Relaxed crystal structures

TlBiSe2 (R-3m), relaxed in r2SCAN+rVV10:
{"group": "R-3m", "cell": {"a": 4.248, "c": 22.635}, "sites": [["Tl", "3a", 0, 0, 0], ["Bi", "3b", 0, 0, 0.5], ["Se", "6c", 0, 0, 0.2396]]}

TlBiS2 (R-3m), relaxed in r2SCAN+rVV10:
{"group": "R-3m", "cell": {"a": 4.095, "c": 22.098}, "sites": [["Tl", "3a", 0, 0, 0], ["Bi", "3b", 0, 0, 0.5], ["S", "6c", 0, 0, 0.2376]]}

BiB3S6 (P-6c2), relaxed in r2SCAN+rVV10:
{"group": "P-6c2", "cell": {"a": 8.735, "c": 7.3}, "sites": [["Bi", "2a", 0, 0, 0], ["B", "6k", 0.1615, 0.4528, 0.25], ["S", "6k", 0.0984, 0.6217, 0.25], ["S", "6k", 0.2651, 0.0326, 0.25]]}

BiB3S6 (R3), relaxed in r2SCAN+rVV10:
{"group": "R3", "cell": {"a": 8.636, "c": 10.301}, "sites": [["Bi", "3a", 0, 0, 0.858], ["B", "9b", 0.157, 0.4504, -0.0238], ["S", "9b", 0.0973, 0.624, -0.0231], ["S", "9b", 0.2739, 0.0419, -0.0112]]}

BiScB2S6 (R-3), relaxed in r2SCAN+rVV10:
{"group": "R-3", "cell": {"a": 6.114, "c": 19.259}, "sites": [["Bi", "3a", 0, 0, 0], ["Sc", "3b", 0, 0, 0.5], ["B", "6c", 0, 0, 0.2453], ["S", "18f", 0.283, -0.0249, 0.2469]]}

BiAlB2S6 (P1), relaxed in r2SCAN+rVV10:
{"group": "P1", "cell": {"a": 6.138, "b": 6.477, "c": 6.143, "alpha": 86.05, "beta": 101, "gamma": 88.37}, "sites": [["Bi", "1a", 0.857, 0.858, 0.856], ["Al", "1a", 0.0832, 0.176, 0.4399], ["B", "1a", 0.5556, 0.1088, 0.2656], ["B", "1a", 0.2766, 0.4994, 0.0896], ["S", "1a", 0.8215, 0.9516, 0.2756], ["S", "1a", 0.2668, 0.7307, 0.9027], ["S", "1a", 0.9561, 0.2208, 0.7488], ["S", "1a", 0.4034, -0.0073, 0.4577], ["S", "1a", 0.5162, 0.3309, 0.0691], ["S", "1a", 0.0839, 0.4909, 0.2737]]}

BiB3S6 (Cc), relaxed in r2SCAN+rVV10:
{"group": "Cc", "cell": {"a": 13.792, "b": 10.215, "c": 7.873, "beta": 95.22}, "sites": [["Bi", "4a", 0.9842, 0.2396, 0.9476], ["S", "4a", 0.8788, 0.7725, 0.1619], ["S", "4a", 0.846, 0.169, 0.1284], ["S", "4a", 0.5285, 0.5017, 0.4151], ["S", "4a", 0.8765, 0.4715, 0.1614], ["S", "4a", 0.6879, 0.3228, 0.2833], ["S", "4a", 0.6939, 0.6433, 0.2738], ["B", "4a", 0.8127, 0.6227, 0.1982], ["B", "4a", 0.8033, 0.3261, 0.1885], ["B", "4a", 0.641, 0.485, 0.3189]]}

BiB3S6 (P21/c), relaxed in r2SCAN+rVV10:
{"group": "P2_1/c", "cell": {"a": 4.288, "b": 16.354, "c": 15.758, "beta": 127.97}, "sites": [["Bi", "4e", 0.0749, 0.9698, 0.2674], ["S", "4e", 0.638, 0.088, 0.867], ["S", "4e", 0.8536, 0.1109, 0.2899], ["S", "4e", 0.9038, 0.419, 0.0721], ["S", "4e", 0.6727, 0.0954, 0.0687], ["S", "4e", 0.8545, 0.2705, 0.1869], ["S", "4e", 0.7537, 0.2566, 0.9634], ["B", "4e", 0.682, 0.1495, 0.9702], ["B", "4e", 0.7898, 0.1605, 0.1778], ["B", "4e", 0.8328, 0.3105, 0.076]]}

Bi4AlB11S24 (P1), relaxed in r2SCAN+rVV10:
{"group": "P1", "cell": {"a": 4.154, "b": 16.421, "c": 16.106, "alpha": 90.35, "beta": 127.23, "gamma": 88.31}, "sites": [["Bi", "1a", 0.0749, 0.9698, 0.2674], ["Bi", "1a", 0.9213, 0.0363, 0.7258], ["Bi", "1a", 0.9425, 0.4715, 0.2472], ["Bi", "1a", 0.1083, 0.5382, 0.772], ["Al", "1a", 0.9168, 0.143, 0.9959], ["B", "1a", 0.3255, 0.8511, 0.0314], ["B", "1a", 0.3281, 0.6561, 0.5339], ["B", "1a", 0.7391, 0.3569, 0.4841], ["B", "1a", 0.8523, 0.1656, 0.1952], ["B", "1a", 0.2054, 0.8423, 0.8273], ["B", "1a", 0.2127, 0.6623, 0.3298], ["B", "1a", 0.8639, 0.3452, 0.6885], ["B", "1a", 0.9224, 0.3166, 0.0934], ["B", "1a", 0.172, 0.6922, 0.9276], ["B", "1a", 0.1715, 0.8146, 0.4265], ["B", "1a", 0.8963, 0.195, 0.585], ["S", "1a", 0.6807, 0.0665, 0.8625], ["S", "1a", 0.3549, 0.9131, 0.1316], ["S", "1a", 0.3713, 0.5962, 0.6357], ["S", "1a", 0.6896, 0.4193, 0.3839], ["S", "1a", 0.8885, 0.1162, 0.2999], ["S", "1a", 0.132, 0.8873, 0.7149], ["S", "1a", 0.149, 0.6121, 0.2212], ["S", "1a", 0.9183, 0.3946, 0.7965], ["S", "1a", 0.9544, 0.4266, 0.0943], ["S", "1a", 0.1098, 0.5836, 0.9288], ["S", "1a", 0.0906, 0.9239, 0.4251], ["S", "1a", 0.945, 0.0864, 0.5738], ["S", "1a", 0.6414, 0.1028, 0.0778], ["S", "1a", 0.3421, 0.905, 0.9367], ["S", "1a", 0.3257, 0.5994, 0.437], ["S", "1a", 0.7368, 0.4105, 0.582], ["S", "1a", 0.9851, 0.2711, 0.2072], ["S", "1a", 0.1324, 0.7333, 0.8178], ["S", "1a", 0.1472, 0.7724, 0.3189], ["S", "1a", 0.947, 0.2349, 0.698], ["S", "1a", 0.864, 0.2756, 0.9814], ["S", "1a", 0.2553, 0.7447, 0.0387], ["S", "1a", 0.2622, 0.7641, 0.5392], ["S", "1a", 0.8072, 0.2498, 0.4751]]}

BiB3SeS5 (P21/c), relaxed in r2SCAN+rVV10:
{"group": "P2_1/c", "cell": {"a": 4.437, "b": 16.355, "c": 16.102, "beta": 129.45}, "sites": [["Bi", "4e", 0.0667, 0.9728, 0.2714], ["Se", "4e", 0.6779, 0.0805, 0.8733], ["S", "4e", 0.8647, 0.1171, 0.29], ["S", "4e", 0.9025, 0.4218, 0.0696], ["S", "4e", 0.6905, 0.0986, 0.0724], ["S", "4e", 0.8652, 0.275, 0.1858], ["S", "4e", 0.7702, 0.2575, 0.967], ["B", "4e", 0.7042, 0.1515, 0.9769], ["B", "4e", 0.8032, 0.1648, 0.1792], ["B", "4e", 0.8407, 0.3135, 0.076]]}

Bi4GaB11S24 (P1), relaxed in r2SCAN+rVV10:
{"group": "P1", "cell": {"a": 4.246, "b": 16.382, "c": 16.139, "alpha": 89.81, "beta": 127.87, "gamma": 89.55}, "sites": [["Bi", "1a", 0.0749, 0.9698, 0.2674], ["Bi", "1a", 0.9355, 0.0293, 0.7244], ["Bi", "1a", 0.9676, 0.4704, 0.2502], ["Bi", "1a", 0.1055, 0.5349, 0.7719], ["Ga", "1a", 0.7955, 0.1472, 0.9818], ["B", "1a", 0.3327, 0.8486, 0.0322], ["B", "1a", 0.338, 0.653, 0.5353], ["B", "1a", 0.7464, 0.3544, 0.4844], ["B", "1a", 0.8433, 0.163, 0.1926], ["B", "1a", 0.2229, 0.8393, 0.8289], ["B", "1a", 0.2292, 0.6618, 0.3322], ["B", "1a", 0.8619, 0.341, 0.6875], ["B", "1a", 0.9212, 0.3172, 0.0936], ["B", "1a", 0.1826, 0.6885, 0.9285], ["B", "1a", 0.1778, 0.8126, 0.4275], ["B", "1a", 0.896, 0.1917, 0.5846], ["S", "1a", 0.6789, 0.0673, 0.8596], ["S", "1a", 0.3663, 0.9079, 0.1338], ["S", "1a", 0.3813, 0.5919, 0.6369], ["S", "1a", 0.6998, 0.4178, 0.3846], ["S", "1a", 0.8982, 0.114, 0.3012], ["S", "1a", 0.1582, 0.8834, 0.7164], ["S", "1a", 0.1693, 0.612, 0.224], ["S", "1a", 0.9159, 0.39, 0.7955], ["S", "1a", 0.9666, 0.4271, 0.0955], ["S", "1a", 0.1144, 0.5796, 0.9292], ["S", "1a", 0.098, 0.9215, 0.4261], ["S", "1a", 0.9397, 0.0833, 0.5724], ["S", "1a", 0.6338, 0.0971, 0.0795], ["S", "1a", 0.3432, 0.9034, 0.9361], ["S", "1a", 0.3483, 0.598, 0.4401], ["S", "1a", 0.7359, 0.407, 0.5808], ["S", "1a", 0.9698, 0.2702, 0.2045], ["S", "1a", 0.1528, 0.7298, 0.8198], ["S", "1a", 0.1568, 0.7715, 0.3203], ["S", "1a", 0.9413, 0.2308, 0.697], ["S", "1a", 0.8706, 0.278, 0.9817], ["S", "1a", 0.2649, 0.7412, 0.0392], ["S", "1a", 0.2628, 0.7605, 0.5394], ["S", "1a", 0.8173, 0.2477, 0.476]]}

Bi8GaB23S48 (P1), relaxed in r2SCAN:
{"group": "P1", "cell": {"a": 4.637, "b": 32.783, "c": 16.772, "alpha": 89.71, "beta": 128.75, "gamma": 90.23}, "sites": [["Bi", "1a", 0.085, 0.4849, 0.268], ["Bi", "1a", 1.1265, 0.0233, 0.7567], ["Bi", "1a", 1.1728, 0.2371, 0.2852], ["Bi", "1a", 0.1404, 0.2747, 0.772], ["Bi", "1a", 0.1187, 0.9872, 0.2667], ["Bi", "1a", 1.1044, 0.5255, 0.7804], ["Bi", "1a", 1.1047, 0.7353, 0.2785], ["Bi", "1a", 0.0835, 0.7764, 0.7658], ["Ga", "1a", 0.8909, 0.0823, 0.996], ["B", "1a", 0.3921, 0.4262, 0.046], ["B", "1a", 0.4228, 0.3327, 0.549], ["B", "1a", 0.8899, 0.1812, 0.506], ["B", "1a", 0.9718, 0.0856, 0.2035], ["B", "1a", 0.3095, 0.427, 0.8528], ["B", "1a", 0.3392, 0.3353, 0.356], ["B", "1a", 0.9716, 0.1761, 0.6984], ["B", "1a", 1.0792, 0.1647, 0.1203], ["B", "1a", 0.2469, 0.3487, 0.934], ["B", "1a", 0.2307, 0.4108, 0.4346], ["B", "1a", 1.039, 0.1009, 0.6083], ["B", "1a", 0.8118, 0.5827, 1.0034], ["B", "1a", 0.4026, 0.9305, 0.0375], ["B", "1a", 0.377, 0.8334, 0.5403], ["B", "1a", 0.8125, 0.6785, 0.5031], ["B", "1a", 0.8915, 0.5831, 0.196], ["B", "1a", 0.3111, 0.9267, 0.8429], ["B", "1a", 0.2941, 0.8338, 0.347], ["B", "1a", 0.8944, 0.6779, 0.6961], ["B", "1a", 0.982, 0.6602, 0.1169], ["B", "1a", 0.2198, 0.8514, 0.928], ["B", "1a", 0.2134, 0.911, 0.4257], ["B", "1a", 0.9799, 0.6009, 0.6176], ["S", "1a", 0.8138, 0.044, 0.8792], ["S", "1a", 0.4305, 0.4531, 0.1472], ["S", "1a", 0.476, 0.3039, 0.6507], ["S", "1a", 0.8495, 0.2119, 0.409], ["S", "1a", 1.0244, 0.0604, 0.3077], ["S", "1a", 0.2638, 0.4543, 0.752], ["S", "1a", 0.3056, 0.3099, 0.2557], ["S", "1a", 1.0079, 0.2009, 0.7998], ["S", "1a", 1.1478, 0.2193, 0.1312], ["S", "1a", 0.173, 0.2943, 0.9275], ["S", "1a", 0.1305, 0.4645, 0.4253], ["S", "1a", 1.0882, 0.0466, 0.6023], ["S", "1a", 0.7698, 0.054, 0.0915], ["S", "1a", 0.417, 0.4564, 0.9597], ["S", "1a", 0.4723, 0.3051, 0.4651], ["S", "1a", 0.8461, 0.2076, 0.5923], ["S", "1a", 1.1054, 0.1392, 0.222], ["S", "1a", 0.2399, 0.3724, 0.8351], ["S", "1a", 0.2321, 0.3891, 0.3358], ["S", "1a", 1.0641, 0.1216, 0.7129], ["S", "1a", 1.0316, 0.1464, 1.0109], ["S", "1a", 0.3135, 0.3722, 0.0426], ["S", "1a", 0.3083, 0.3856, 0.5434], ["S", "1a", 0.9813, 0.1281, 0.5046], ["S", "1a", 0.7655, 0.5553, 0.9017], ["S", "1a", 0.4485, 0.959, 0.1384], ["S", "1a", 0.4215, 0.8061, 0.6424], ["S", "1a", 0.7669, 0.7059, 0.401], ["S", "1a", 0.9234, 0.5563, 0.2952], ["S", "1a", 0.2662, 0.9496, 0.7375], ["S", "1a", 0.2557, 0.8069, 0.2475], ["S", "1a", 0.9296, 0.7047, 0.7955], ["S", "1a", 1.0661, 0.7143, 0.1231], ["S", "1a", 0.1263, 0.7975, 0.9221], ["S", "1a", 0.137, 0.9654, 0.4193], ["S", "1a", 1.0625, 0.5467, 0.6244], ["S", "1a", 0.7707, 0.5536, 0.0879], ["S", "1a", 0.4431, 0.9578, 0.9503], ["S", "1a", 0.4147, 0.8043, 0.4557], ["S", "1a", 0.7742, 0.7075, 0.5876], ["S", "1a", 0.9873, 0.6373, 0.2163], ["S", "1a", 0.2141, 0.8725, 0.8273], ["S", "1a", 0.205, 0.8881, 0.3263], ["S", "1a", 0.9863, 0.6237, 0.7167], ["S", "1a", 0.9108, 0.6361, 1.0083], ["S", "1a", 0.2979, 0.8773, 0.0356], ["S", "1a", 0.2807, 0.887, 0.5342], ["S", "1a", 0.9087, 0.625, 0.5086]]}

Bi8GaB23S48 (P1), relaxed in r2SCAN+rVV10:
{"group": "P1", "cell": {"a": 4.267, "b": 32.752, "c": 15.959, "alpha": 89.9, "beta": 127.95, "gamma": 89.84}, "sites": [["Bi", "1a", 0.085, 0.4849, 0.268], ["Bi", "1a", 0.9457, 0.014, 0.7176], ["Bi", "1a", 0.9924, 0.2371, 0.2469], ["Bi", "1a", 0.1347, 0.2671, 0.7721], ["Bi", "1a", 0.0879, 0.9865, 0.2653], ["Bi", "1a", 0.9329, 0.5175, 0.738], ["Bi", "1a", 0.9216, 0.7347, 0.2354], ["Bi", "1a", 0.0697, 0.7675, 0.7657], ["Ga", "1a", 0.8002, 0.074, 0.976], ["B", "1a", 0.3395, 0.4255, 0.0325], ["B", "1a", 0.3659, 0.3272, 0.5367], ["B", "1a", 0.7654, 0.178, 0.4808], ["B", "1a", 0.8539, 0.0827, 0.1897], ["B", "1a", 0.2313, 0.4219, 0.8271], ["B", "1a", 0.2566, 0.3325, 0.3316], ["B", "1a", 0.8796, 0.1705, 0.6858], ["B", "1a", 0.9357, 0.1594, 0.0893], ["B", "1a", 0.2122, 0.3457, 0.9279], ["B", "1a", 0.1914, 0.4072, 0.4285], ["B", "1a", 0.9131, 0.0963, 0.5801], ["B", "1a", 0.6892, 0.5761, 0.9742], ["B", "1a", 0.3346, 0.9255, 0.0287], ["B", "1a", 0.3156, 0.8259, 0.5273], ["B", "1a", 0.6845, 0.676, 0.4731], ["B", "1a", 0.7982, 0.5805, 0.1795], ["B", "1a", 0.2233, 0.9194, 0.8233], ["B", "1a", 0.2074, 0.8302, 0.3218], ["B", "1a", 0.7951, 0.6717, 0.6786], ["B", "1a", 0.8348, 0.656, 0.0796], ["B", "1a", 0.1644, 0.8451, 0.9237], ["B", "1a", 0.1822, 0.906, 0.422], ["B", "1a", 0.8387, 0.5961, 0.5803], ["S", "1a", 0.688, 0.033, 0.8542], ["S", "1a", 0.3733, 0.4553, 0.1343], ["S", "1a", 0.4172, 0.2962, 0.6396], ["S", "1a", 0.7182, 0.2101, 0.3805], ["S", "1a", 0.9129, 0.0584, 0.3002], ["S", "1a", 0.1604, 0.4473, 0.716], ["S", "1a", 0.1999, 0.3079, 0.222], ["S", "1a", 0.9372, 0.195, 0.7956], ["S", "1a", 0.9852, 0.2144, 0.0902], ["S", "1a", 0.1499, 0.2912, 0.9306], ["S", "1a", 0.1076, 0.4613, 0.4282], ["S", "1a", 0.9525, 0.0422, 0.5653], ["S", "1a", 0.6428, 0.0493, 0.0755], ["S", "1a", 0.3318, 0.4538, 0.9338], ["S", "1a", 0.3857, 0.3003, 0.4412], ["S", "1a", 0.7499, 0.2037, 0.5781], ["S", "1a", 0.9791, 0.1365, 0.2011], ["S", "1a", 0.1865, 0.3668, 0.8187], ["S", "1a", 0.1713, 0.3871, 0.3196], ["S", "1a", 0.957, 0.1154, 0.6941], ["S", "1a", 0.8866, 0.1391, 0.9767], ["S", "1a", 0.2907, 0.3715, 0.0402], ["S", "1a", 0.2785, 0.3805, 0.5412], ["S", "1a", 0.8406, 0.1249, 0.4718], ["S", "1a", 0.6483, 0.546, 0.872], ["S", "1a", 0.3789, 0.9557, 0.1323], ["S", "1a", 0.3506, 0.7957, 0.629], ["S", "1a", 0.6393, 0.706, 0.3698], ["S", "1a", 0.8612, 0.5554, 0.2898], ["S", "1a", 0.1631, 0.9409, 0.7097], ["S", "1a", 0.1394, 0.805, 0.2113], ["S", "1a", 0.8557, 0.6967, 0.7885], ["S", "1a", 0.9036, 0.7103, 0.0769], ["S", "1a", 0.0866, 0.7909, 0.925], ["S", "1a", 0.1159, 0.9605, 0.4249], ["S", "1a", 0.9129, 0.5418, 0.579], ["S", "1a", 0.6862, 0.5484, 0.0719], ["S", "1a", 0.3551, 0.952, 0.9324], ["S", "1a", 0.3125, 0.7981, 0.429], ["S", "1a", 0.68, 0.7037, 0.5702], ["S", "1a", 0.8607, 0.6354, 0.1892], ["S", "1a", 0.1383, 0.8649, 0.8137], ["S", "1a", 0.1575, 0.8854, 0.3128], ["S", "1a", 0.8628, 0.6168, 0.6895], ["S", "1a", 0.7527, 0.6298, 0.9673], ["S", "1a", 0.25, 0.8723, 0.0352], ["S", "1a", 0.2604, 0.8798, 0.534], ["S", "1a", 0.7533, 0.6223, 0.4674]]}

Bi8GaB23S48 (P1), relaxed in r2SCAN+rVV10:
{"group": "P1", "cell": {"a": 4.266, "b": 32.887, "c": 15.722, "alpha": 90.33, "beta": 127.58, "gamma": 89.44}, "sites": [["Bi", "1a", 0.0749, 0.4849, 0.2674], ["Bi", "1a", 0.8148, 0.0143, 0.7193], ["Bi", "1a", 0.9172, 0.2367, 0.2277], ["Bi", "1a", 0.081, 0.2656, 0.7673], ["Bi", "1a", -0.0313, 0.982, 0.2664], ["Bi", "1a", 0.9189, 0.5147, 0.7328], ["Bi", "1a", 0.8991, 0.7334, 0.2324], ["Bi", "1a", 0.0507, 0.7636, 0.7678], ["Ga", "1a", 0.6485, 0.0804, 0.1699], ["B", "1a", 0.5712, 0.0754, 0.953], ["B", "1a", 0.3222, 0.4256, 0.0299], ["B", "1a", 0.3247, 0.3255, 0.5294], ["B", "1a", 0.6349, 0.176, 0.4631], ["B", "1a", 0.2143, 0.42, 0.8221], ["B", "1a", 0.2183, 0.3307, 0.3218], ["B", "1a", 0.7385, 0.1719, 0.671], ["B", "1a", 0.7953, 0.1581, 0.0714], ["B", "1a", 0.1716, 0.3456, 0.9235], ["B", "1a", 0.171, 0.4055, 0.4236], ["B", "1a", 0.7061, 0.0957, 0.5613], ["B", "1a", 0.6694, 0.5745, 0.9697], ["B", "1a", 0.2339, 0.9251, 0.0208], ["B", "1a", 0.2712, 0.8216, 0.5283], ["B", "1a", 0.661, 0.6741, 0.4701], ["B", "1a", 0.7779, 0.5797, 0.1776], ["B", "1a", 0.1242, 0.9191, 0.8116], ["B", "1a", 0.156, 0.8284, 0.3197], ["B", "1a", 0.7707, 0.6688, 0.6782], ["B", "1a", 0.8154, 0.6545, 0.0757], ["B", "1a", 0.1225, 0.8444, 0.9197], ["B", "1a", 0.0822, 0.9015, 0.4213], ["B", "1a", 0.8186, 0.5942, 0.576], ["S", "1a", 0.4939, 0.0505, 0.8377], ["S", "1a", 0.365, 0.4561, 0.1335], ["S", "1a", 0.3706, 0.2954, 0.6334], ["S", "1a", 0.6267, 0.2064, 0.3648], ["S", "1a", 0.6941, 0.0472, 0.2962], ["S", "1a", 0.1501, 0.4448, 0.71], ["S", "1a", 0.1588, 0.3062, 0.2096], ["S", "1a", 0.8305, 0.197, 0.7867], ["S", "1a", 0.8895, 0.2111, 0.0649], ["S", "1a", 0.0994, 0.2918, 0.9274], ["S", "1a", 0.0952, 0.4595, 0.4276], ["S", "1a", 0.7702, 0.0413, 0.5564], ["S", "1a", 0.5179, 0.0437, 0.0358], ["S", "1a", 0.3308, 0.4524, 0.9313], ["S", "1a", 0.3313, 0.2983, 0.4302], ["S", "1a", 0.6853, 0.2041, 0.5697], ["S", "1a", 0.8149, 0.1439, 0.1855], ["S", "1a", 0.1499, 0.3654, 0.8126], ["S", "1a", 0.1517, 0.3855, 0.3128], ["S", "1a", 0.7191, 0.1168, 0.6702], ["S", "1a", 0.7088, 0.1281, 0.9607], ["S", "1a", 0.2518, 0.3724, 0.0366], ["S", "1a", 0.2536, 0.3789, 0.5366], ["S", "1a", 0.6291, 0.1218, 0.4479], ["S", "1a", 0.6267, 0.5442, 0.8658], ["S", "1a", 0.2549, 0.9564, 0.1205], ["S", "1a", 0.3296, 0.7905, 0.6325], ["S", "1a", 0.6144, 0.7047, 0.3665], ["S", "1a", 0.8443, 0.555, 0.2899], ["S", "1a", 0.055, 0.944, 0.6991], ["S", "1a", 0.1036, 0.8043, 0.2083], ["S", "1a", 0.8345, 0.6934, 0.7908], ["S", "1a", 0.8831, 0.7085, 0.0719], ["S", "1a", 0.066, 0.7904, 0.9269], ["S", "1a", -0.0089, 0.955, 0.4248], ["S", "1a", 0.8955, 0.5402, 0.5721], ["S", "1a", 0.6632, 0.5474, 0.0684], ["S", "1a", 0.2154, 0.9519, 0.9174], ["S", "1a", 0.2942, 0.7958, 0.4304], ["S", "1a", 0.6515, 0.7011, 0.569], ["S", "1a", 0.8381, 0.6345, 0.1866], ["S", "1a", 0.0924, 0.8641, 0.8072], ["S", "1a", 0.0609, 0.8828, 0.3092], ["S", "1a", 0.838, 0.6141, 0.687], ["S", "1a", 0.7375, 0.6278, 0.9629], ["S", "1a", 0.1997, 0.8714, 0.0323], ["S", "1a", 0.1733, 0.8742, 0.5343], ["S", "1a", 0.736, 0.6209, 0.4631]]}

Bi8GaB23S48 (P1), relaxed in r2SCAN+rVV10:
{"group": "P1", "cell": {"a": 4.204, "b": 33.056, "c": 15.657, "alpha": 90, "beta": 127.14, "gamma": 89.37}, "sites": [["Bi", "1a", 0.0749, 0.4849, 0.2674], ["Bi", "1a", 0.8303, 0.0124, 0.7203], ["Bi", "1a", 0.9487, 0.2407, 0.2328], ["Bi", "1a", 0.1355, 0.2644, 0.7726], ["Bi", "1a", 0.007, 0.9806, 0.2548], ["Bi", "1a", 0.8966, 0.5149, 0.7292], ["Bi", "1a", 0.8584, 0.7335, 0.2241], ["Bi", "1a", 0.0285, 0.763, 0.7599], ["Ga", "1a", 0.9288, 0.1536, 0.0853], ["B", "1a", 0.6311, 0.0705, 0.9591], ["B", "1a", 0.3352, 0.425, 0.0304], ["B", "1a", 0.368, 0.3261, 0.5359], ["B", "1a", 0.6661, 0.1736, 0.4654], ["B", "1a", 0.7218, 0.0773, 0.1739], ["B", "1a", 0.2253, 0.4209, 0.8217], ["B", "1a", 0.263, 0.3328, 0.329], ["B", "1a", 0.7945, 0.1701, 0.6768], ["B", "1a", 0.2093, 0.3458, 0.9251], ["B", "1a", 0.1873, 0.4061, 0.4282], ["B", "1a", 0.7715, 0.094, 0.5691], ["B", "1a", 0.6461, 0.5742, 0.966], ["B", "1a", 0.2474, 0.9217, 0.0184], ["B", "1a", 0.2614, 0.8225, 0.5208], ["B", "1a", 0.6278, 0.6738, 0.4631], ["B", "1a", 0.7563, 0.579, 0.1745], ["B", "1a", 0.1316, 0.9171, 0.8091], ["B", "1a", 0.1498, 0.8274, 0.3121], ["B", "1a", 0.741, 0.6688, 0.672], ["B", "1a", 0.782, 0.6537, 0.0704], ["B", "1a", 0.1062, 0.8425, 0.914], ["B", "1a", 0.1028, 0.902, 0.4135], ["B", "1a", 0.7948, 0.5945, 0.5715], ["S", "1a", 0.5655, 0.0344, 0.8614], ["S", "1a", 0.3682, 0.4544, 0.134], ["S", "1a", 0.4214, 0.2953, 0.6404], ["S", "1a", 0.6222, 0.2006, 0.3573], ["S", "1a", 0.7846, 0.0502, 0.2828], ["S", "1a", 0.1503, 0.4462, 0.7083], ["S", "1a", 0.2137, 0.3089, 0.218], ["S", "1a", 0.8866, 0.1955, 0.7924], ["S", "1a", 0.9745, 0.2194, 0.0775], ["S", "1a", 0.146, 0.2921, 0.9306], ["S", "1a", 0.0963, 0.4596, 0.4293], ["S", "1a", 0.8264, 0.0399, 0.5628], ["S", "1a", 0.6372, 0.0466, 0.0656], ["S", "1a", 0.3245, 0.4528, 0.9292], ["S", "1a", 0.3882, 0.2998, 0.4379], ["S", "1a", 0.7093, 0.2022, 0.5705], ["S", "1a", 0.7333, 0.1326, 0.1854], ["S", "1a", 0.1858, 0.3663, 0.814], ["S", "1a", 0.1725, 0.3868, 0.3176], ["S", "1a", 0.8026, 0.1151, 0.681], ["S", "1a", 0.7177, 0.1207, 0.9377], ["S", "1a", 0.2891, 0.3716, 0.039], ["S", "1a", 0.2779, 0.3788, 0.5419], ["S", "1a", 0.6875, 0.1197, 0.4546], ["S", "1a", 0.6073, 0.5444, 0.8624], ["S", "1a", 0.2903, 0.9527, 0.1212], ["S", "1a", 0.3088, 0.7923, 0.6254], ["S", "1a", 0.5769, 0.7038, 0.3578], ["S", "1a", 0.8252, 0.554, 0.2875], ["S", "1a", 0.0576, 0.9422, 0.6957], ["S", "1a", 0.087, 0.8027, 0.2], ["S", "1a", 0.8021, 0.6936, 0.7838], ["S", "1a", 0.8458, 0.7074, 0.0647], ["S", "1a", 0.041, 0.7888, 0.9193], ["S", "1a", 0.0258, 0.9557, 0.4164], ["S", "1a", 0.877, 0.5408, 0.5687], ["S", "1a", 0.6494, 0.5469, 0.0665], ["S", "1a", 0.2444, 0.9489, 0.9182], ["S", "1a", 0.2687, 0.7954, 0.4218], ["S", "1a", 0.6188, 0.7009, 0.5619], ["S", "1a", 0.8077, 0.6335, 0.1823], ["S", "1a", 0.0803, 0.8625, 0.802], ["S", "1a", 0.081, 0.8819, 0.3022], ["S", "1a", 0.8142, 0.6144, 0.6825], ["S", "1a", 0.7022, 0.6274, 0.9572], ["S", "1a", 0.187, 0.8687, 0.0275], ["S", "1a", 0.1879, 0.8756, 0.5275], ["S", "1a", 0.7062, 0.6208, 0.4571]]}
